Relaxed structures from a DFT study of a vacancy of In next to a vacancy of O in InGaZnO4 (P2/m)

They can include metastable forms and reference structures, such as a clean host or a free molecule. Learned potentials proposed many of the starting structures, and made any amorphous part.

A periodic cell (Ga24In23O95Zn24, net moment 1 μB), relaxed in HSE06:
166
Lattice="-6.6269 -7.6318 8.5523 -6.6422 7.5823 -8.6074 -3.3892 -9.5682 -8.6349" pbc="T T T"
Zn -10.099 -2.022 -17.009
O -9.96 -1.943 -14.925
Ga -8.354 -2.923 -14.61
O -13.355 -5.811 -12.825
O -6.73 -5.765 -12.802
O -10.005 -5.765 -12.693
O -11.634 -2.916 -12.653
O -8.372 -2.914 -12.728
O -9.994 -0.093 -12.733
O -8.323 2.775 -12.682
In -11.681 -4.851 -11.684
In -8.357 -4.856 -11.647
In -10.011 -1.983 -11.58
In -6.689 -1.945 -11.619
In -8.316 0.904 -11.619
O -11.716 -6.773 -10.709
O -6.721 -3.872 -10.655
O -8.36 -6.737 -10.56
O -8.354 -1.016 -10.625
O -10.013 -3.9 -10.537
Zn -11.691 -6.758 -8.721
Zn -5.042 -6.718 -8.709
Zn -6.681 -3.872 -8.669
Ga -8.364 -6.745 -8.628
Ga -10.021 -3.91 -8.597
Ga -11.664 -1.031 -8.593
Zn -8.316 -1.006 -8.641
Ga -5.023 -0.996 -8.597
Ga -6.673 1.864 -8.593
O -13.426 -7.751 -8.516
O -6.745 -7.687 -8.361
O -8.394 -4.864 -8.404
O -10.044 -2.014 -8.413
O -9.972 -7.651 -8.311
O -11.627 -4.826 -8.33
O -4.975 -4.791 -8.287
O -6.607 -1.937 -8.295
O -8.276 0.943 -8.269
O -6.698 3.738 -8.338
O -13.449 -9.638 -6.528
O -6.732 -9.607 -6.46
O -15.07 -6.815 -6.537
O -10.047 -3.927 -6.476
O -3.383 -3.871 -6.455
O -11.655 -1.033 -6.473
O -9.983 -9.549 -6.36
O -8.399 -6.755 -6.439
O -11.638 -6.719 -6.375
O -13.269 -3.863 -6.4
O -5.024 -1.015 -6.45
O -6.696 1.84 -6.414
O -8.354 4.705 -6.417
O -4.922 -6.684 -6.331
O -6.592 -3.824 -6.319
O -8.225 -0.971 -6.346
O -9.929 1.868 -6.279
O -4.926 4.814 -6.321
Ga -8.351 -10.513 -6.179
Ga -10.006 -7.665 -6.164
Ga -11.66 -4.832 -6.154
Zn -11.71 -10.524 -6.112
Zn -13.349 -7.704 -6.097
Zn -6.679 -7.664 -6.087
Zn -8.322 -4.82 -6.071
Ga -4.975 -4.792 -6.122
Zn -9.946 -1.982 -6.131
Ga -6.613 -1.94 -6.116
Ga -8.291 0.916 -6.13
Zn -6.643 3.783 -6.055
Zn -5.079 -10.544 -6.006
Ga -3.356 -7.643 -6.005
Zn -4.986 0.923 -6.037
O -13.113 -2.024 -4.257
O -10.006 -13.261 -4.172
O -8.344 -10.498 -4.228
O -10.008 -7.664 -4.22
O -11.648 -4.832 -4.222
O -4.973 -4.795 -4.177
O -3.474 -2.015 -4.187
O -6.602 -1.933 -4.176
O -8.322 0.903 -4.192
O -11.675 -10.495 -4.123
O -13.308 -7.684 -4.11
O -6.636 -7.646 -4.087
O -8.277 -4.802 -4.086
O -9.847 -2.005 -4.149
O -4.982 0.93 -4.065
O -11.722 0.844 -4.006
In -11.534 -1.122 -3.255
In -11.702 -12.415 -3.139
In -8.35 -12.398 -3.122
In -10.005 -9.564 -3.122
In -6.681 -9.56 -3.077
In -11.657 -6.709 -3.103
In -8.323 -6.715 -3.095
In -9.963 -3.895 -3.095
In -13.343 -3.802 -3.114
In -6.635 -3.841 -3.078
In -8.277 -1.004 -3.089
In -9.975 1.849 -3.087
In -3.284 1.809 -3.053
In -6.634 1.878 -3.068
In -5.017 -6.7 -3.044
In -3.3 -3.864 -2.971
In -4.977 -0.933 -2.953
O -11.683 -14.333 -2.138
O -8.398 -14.345 -2.066
O -6.714 -11.484 -2.089
O -8.356 -8.625 -2.096
O -9.994 -5.789 -2.087
O -11.623 -2.921 -2.113
O -10.016 -11.464 -2.002
O -11.641 -8.62 -1.981
O -13.283 -5.771 -1.977
O -3.376 -5.797 -2.031
O -6.656 -5.739 -1.953
O -8.299 -2.901 -1.965
O -4.996 -2.895 -2.047
O -9.991 -0.076 -2.039
O -6.707 -0.026 -2.042
O -5.025 -8.607 -1.929
O -1.698 -3.086 -1.874
O -3.502 0.069 -1.865
Ga -8.401 -14.379 -0.108
Ga -10.009 -11.502 -0.069
Zn -6.691 -11.482 -0.09
Zn -8.297 -8.596 -0.111
Zn -9.973 -5.759 -0.09
Zn -3.348 -5.743 -0.056
Zn -11.634 -2.901 -0.128
Zn -4.99 -2.877 -0.057
Ga -10.024 -0.058 -0.084
Zn -6.664 -0.021 -0.06
Ga -6.671 -5.745 -0.009
Ga -8.342 -2.89 -0.027
Ga -1.692 -2.9 -0.025
Ga -3.353 -0.015 -0.016
O -9.984 -15.333 0.062
O -8.415 -12.503 0.117
O -11.64 -0.95 0.083
O -10.026 -9.609 0.158
O -11.695 -6.751 0.165
O -5.064 -6.727 0.193
O -6.721 -3.856 0.194
O -8.406 -1.003 0.166
O -1.726 -1.002 0.164
O -6.616 -9.542 0.291
O -8.261 -6.668 0.283
O -9.935 -3.814 0.275
O -3.3 -3.816 0.372
O -4.959 -0.945 0.356
O -6.668 -5.742 2.139
O -8.367 -2.887 2.128
O -8.221 -8.55 2.243
O -9.906 -5.708 2.217
O -4.914 -2.827 2.283
Zn -9.912 -9.546 2.357
Zn -8.327 -12.448 2.506
Ga -6.625 -9.547 2.483
Ga -8.274 -6.668 2.491
Zn -5 -6.692 2.535
Ga -9.95 -3.83 2.451
Zn -6.646 -3.79 2.475
Ga -3.31 -3.813 2.467
O -8.253 -6.516 4.361
In -6.687 -5.592 5.359
